Relaxed structures: Fm-3m LuN(100) on F-43m GaAs(110)

6 cells of LuN(100) on 3 of GaAs(110), with [011] along [1-1-2]; the film is strained by +3.8% and −2.2% in the plane and −0.1% along its normal. The learned potential PET-MAD placed the film on the substrate, for up to three pairs of terminations. DFT then relaxed up to 6 Å on each side of the interface, with the rest of the substrate held and the rest of the film rigid, and the same atoms of each slab alone.

The interface (36 As, 36 Ga, 60 Lu and 60 N atoms), relaxed in r2SCAN+rVV10:
192
Lattice="3.9949 5.6497 0 -7.9899 5.6497 0 0 0 60.48" pbc="T T F"
As -0.008 1.229 7.068
As -4.003 6.878 7.068
As -0.008 6.878 7.068
Ga -2.005 2.421 7.737
Ga -6 8.071 7.737
Ga -2.005 8.071 7.737
Ga -0.001 0.015 9.221
Ga -3.996 5.665 9.221
Ga -0.001 5.665 9.221
As -5.995 4.246 9.321
As -2 4.246 9.321
As 1.995 4.246 9.321
As -0.001 1.387 11.287
Ga -1.998 2.811 11.319
As -3.996 7.037 11.287
As -0.001 7.037 11.287
Ga -5.993 8.46 11.319
Ga -1.998 8.46 11.319
Ga 0 0 13.3
As -5.992 4.237 13.3
As -1.998 4.237 13.3
As 1.998 4.237 13.3
Ga -3.995 5.65 13.3
Ga 0 5.65 13.3
As 0 1.412 15.298
Ga -1.998 2.825 15.298
Ga 1.998 2.825 15.298
As -3.995 7.062 15.298
As 0 7.062 15.298
Ga -1.998 8.475 15.298
Ga 0 0 17.295
As -5.992 4.237 17.295
As -1.998 4.237 17.295
As 1.998 4.237 17.295
Ga -3.995 5.65 17.295
Ga 0 5.65 17.295
As 0 1.412 19.293
Ga -1.998 2.825 19.293
Ga 1.998 2.825 19.293
As -3.995 7.062 19.293
As 0 7.062 19.293
Ga -1.998 8.475 19.293
Ga 0 0 21.29
As -5.992 4.237 21.29
As -1.998 4.237 21.29
As 1.998 4.237 21.29
Ga -3.995 5.65 21.29
Ga 0 5.65 21.29
As 0 1.412 23.288
Ga -1.998 2.825 23.288
Ga 1.998 2.825 23.288
As -3.995 7.062 23.288
As 0 7.062 23.288
Ga -1.998 8.475 23.288
As -1.989 4.226 25.294
As 2.005 4.218 25.292
Ga -3.983 5.645 25.276
Ga 0.013 5.645 25.275
As -1.985 9.872 25.294
Ga -3.987 11.282 25.26
As 0.017 1.435 27.241
As -3.967 7.072 27.279
As 0.036 7.078 27.282
Ga -5.965 8.473 27.315
Ga -1.962 8.478 27.317
Ga -1.955 2.877 27.352
Ga -3.974 10.941 28.839
Ga -3.982 5.288 28.921
Ga 0.01 5.295 28.912
As 2.018 4.078 29.412
As -2.004 9.712 29.434
As -2.002 4.056 29.527
Lu -0.194 0.834 32.422
Lu -2.855 2.699 32.354
N -0.512 3.171 32.448
Lu 1.795 3.634 32.364
Lu -5.534 4.601 32.375
N -3.213 5.1 32.406
Lu -0.862 5.543 32.402
N 1.455 6.03 32.407
N -5.857 6.946 32.424
Lu -3.519 7.431 32.398
N -1.186 7.867 32.434
N -3.862 9.792 32.442
N -0.198 0.828 34.673
N -2.859 2.72 34.668
Lu -0.529 3.188 34.685
N 1.804 3.658 34.689
N -5.517 4.595 34.681
Lu -3.197 5.058 34.68
N -0.861 5.535 34.67
Lu 1.467 6.002 34.683
Lu -5.85 6.953 34.687
N -3.526 7.423 34.667
Lu -1.187 7.902 34.681
Lu -3.861 9.771 34.687
Lu -0.195 0.83 37.026
Lu -2.859 2.713 37.026
N -0.528 3.184 37.026
Lu 1.802 3.655 37.026
Lu -5.522 4.597 37.026
N -3.192 5.068 37.026
Lu -0.861 5.538 37.026
N 1.469 6.009 37.026
N -5.855 6.951 37.026
Lu -3.525 7.422 37.026
N -1.194 7.892 37.026
N -3.857 9.776 37.026
N -0.195 0.83 39.382
N -2.859 2.713 39.382
Lu -0.528 3.184 39.382
N 1.802 3.655 39.382
N -5.522 4.597 39.382
Lu -3.192 5.068 39.382
N -0.861 5.538 39.382
Lu 1.469 6.009 39.382
Lu -5.855 6.951 39.382
N -3.525 7.422 39.382
Lu -1.194 7.892 39.382
Lu -3.857 9.776 39.382
Lu -0.195 0.83 41.737
Lu -2.859 2.713 41.737
N -0.528 3.184 41.737
Lu 1.802 3.655 41.737
Lu -5.522 4.597 41.737
N -3.192 5.068 41.737
Lu -0.861 5.538 41.737
N 1.469 6.009 41.737
N -5.855 6.951 41.737
Lu -3.525 7.422 41.737
N -1.194 7.892 41.737
N -3.857 9.776 41.737
N -0.195 0.83 44.092
N -2.859 2.713 44.092
Lu -0.528 3.184 44.092
N 1.802 3.655 44.092
N -5.522 4.597 44.092
Lu -3.192 5.068 44.092
N -0.861 5.538 44.092
Lu 1.469 6.009 44.092
Lu -5.855 6.951 44.092
N -3.525 7.422 44.092
Lu -1.194 7.892 44.092
Lu -3.857 9.776 44.092
Lu -0.195 0.83 46.448
Lu -2.859 2.713 46.448
N -0.528 3.184 46.448
Lu 1.802 3.655 46.448
Lu -5.522 4.597 46.448
N -3.192 5.068 46.448
Lu -0.861 5.538 46.448
N 1.469 6.009 46.448
N -5.855 6.951 46.448
Lu -3.525 7.422 46.448
N -1.194 7.892 46.448
N -3.857 9.776 46.448
N -0.195 0.83 48.803
N -2.859 2.713 48.803
Lu -0.528 3.184 48.803
N 1.802 3.655 48.803
N -5.522 4.597 48.803
Lu -3.192 5.068 48.803
N -0.861 5.538 48.803
Lu 1.469 6.009 48.803
Lu -5.855 6.951 48.803
N -3.525 7.422 48.803
Lu -1.194 7.892 48.803
Lu -3.857 9.776 48.803
Lu -0.193 0.83 51.136
Lu -2.857 2.713 51.136
Lu 1.804 3.655 51.136
Lu -5.52 4.596 51.136
Lu -0.859 5.538 51.136
Lu -3.523 7.421 51.136
N -0.528 3.186 51.155
N -3.192 5.069 51.155
N 1.469 6.011 51.155
N -5.855 6.953 51.155
N -1.194 7.894 51.155
N -3.857 9.777 51.155
N -0.194 0.832 53.428
N -2.858 2.715 53.428
Lu -0.528 3.184 53.426
N 1.803 3.657 53.428
N -5.521 4.598 53.428
Lu -3.191 5.067 53.426
N -0.86 5.54 53.428
Lu 1.47 6.009 53.426
Lu -5.854 6.95 53.426
N -3.523 7.423 53.428
Lu -1.193 7.892 53.426
Lu -3.857 9.775 53.426

The strained slab of Fm-3m LuN(100) alone (60 Lu and 60 N atoms), relaxed in r2SCAN+rVV10:
120
Lattice="3.9949 5.6497 0 -7.9899 5.6497 0 0 0 34.56" pbc="T T F"
Lu -0.17 0.816 6.766
Lu -2.834 2.699 6.766
N -0.502 3.173 6.788
Lu 1.827 3.641 6.766
Lu -5.496 4.584 6.766
N -3.165 5.056 6.788
Lu -0.836 5.524 6.766
N 1.496 5.998 6.788
N -5.828 6.939 6.788
Lu -3.499 7.408 6.766
N -1.168 7.881 6.788
N -3.831 9.764 6.788
N -0.169 0.818 9.04
N -2.833 2.701 9.04
Lu -0.503 3.17 9.048
N 1.828 3.643 9.04
N -5.496 4.585 9.04
Lu -3.166 5.054 9.048
N -0.835 5.526 9.04
Lu 1.494 5.995 9.049
Lu -5.829 6.937 9.049
N -3.498 7.41 9.04
Lu -1.169 7.879 9.048
Lu -3.832 9.762 9.048
Lu -0.17 0.817 11.392
Lu -2.833 2.7 11.392
N -0.503 3.171 11.392
Lu 1.828 3.642 11.392
Lu -5.496 4.584 11.392
N -3.166 5.054 11.392
Lu -0.836 5.525 11.392
N 1.495 5.996 11.392
N -5.829 6.938 11.392
Lu -3.499 7.408 11.392
N -1.169 7.879 11.392
N -3.832 9.762 11.392
N -0.17 0.817 13.747
N -2.833 2.7 13.747
Lu -0.503 3.171 13.747
N 1.828 3.642 13.747
N -5.496 4.584 13.747
Lu -3.166 5.054 13.747
N -0.836 5.525 13.747
Lu 1.495 5.996 13.747
Lu -5.829 6.938 13.747
N -3.499 7.408 13.747
Lu -1.169 7.879 13.747
Lu -3.832 9.762 13.747
Lu -0.17 0.817 16.103
Lu -2.833 2.7 16.103
N -0.503 3.171 16.103
Lu 1.828 3.642 16.103
Lu -5.496 4.584 16.103
N -3.166 5.054 16.103
Lu -0.836 5.525 16.103
N 1.495 5.996 16.103
N -5.829 6.938 16.103
Lu -3.499 7.408 16.103
N -1.169 7.879 16.103
N -3.832 9.762 16.103
N -0.17 0.817 18.458
N -2.833 2.7 18.458
Lu -0.503 3.171 18.458
N 1.828 3.642 18.458
N -5.496 4.584 18.458
Lu -3.166 5.054 18.458
N -0.836 5.525 18.458
Lu 1.495 5.996 18.458
Lu -5.829 6.938 18.458
N -3.499 7.408 18.458
Lu -1.169 7.879 18.458
Lu -3.832 9.762 18.458
Lu -0.17 0.817 20.813
Lu -2.833 2.7 20.813
N -0.503 3.171 20.813
Lu 1.828 3.642 20.813
Lu -5.496 4.584 20.813
N -3.166 5.054 20.813
Lu -0.836 5.525 20.813
N 1.495 5.996 20.813
N -5.829 6.938 20.813
Lu -3.499 7.408 20.813
N -1.169 7.879 20.813
N -3.832 9.762 20.813
N -0.17 0.817 23.169
N -2.833 2.7 23.169
Lu -0.503 3.171 23.169
N 1.828 3.642 23.169
N -5.496 4.584 23.169
Lu -3.166 5.054 23.169
N -0.836 5.525 23.169
Lu 1.495 5.996 23.169
Lu -5.829 6.938 23.169
N -3.499 7.408 23.169
Lu -1.169 7.879 23.169
Lu -3.832 9.762 23.169
Lu -0.168 0.817 25.502
Lu -2.831 2.7 25.502
N -0.503 3.173 25.521
Lu 1.83 3.642 25.502
Lu -5.494 4.583 25.502
N -3.166 5.056 25.521
Lu -0.834 5.525 25.502
N 1.495 5.998 25.521
N -5.829 6.939 25.521
Lu -3.497 7.408 25.502
N -1.169 7.881 25.521
N -3.832 9.764 25.521
N -0.169 0.819 27.793
N -2.832 2.702 27.793
Lu -0.502 3.171 27.792
N 1.829 3.643 27.793
N -5.495 4.585 27.793
Lu -3.165 5.054 27.792
N -0.834 5.527 27.793
Lu 1.496 5.996 27.792
Lu -5.829 6.937 27.792
N -3.498 7.41 27.793
Lu -1.168 7.879 27.792
Lu -3.831 9.762 27.792
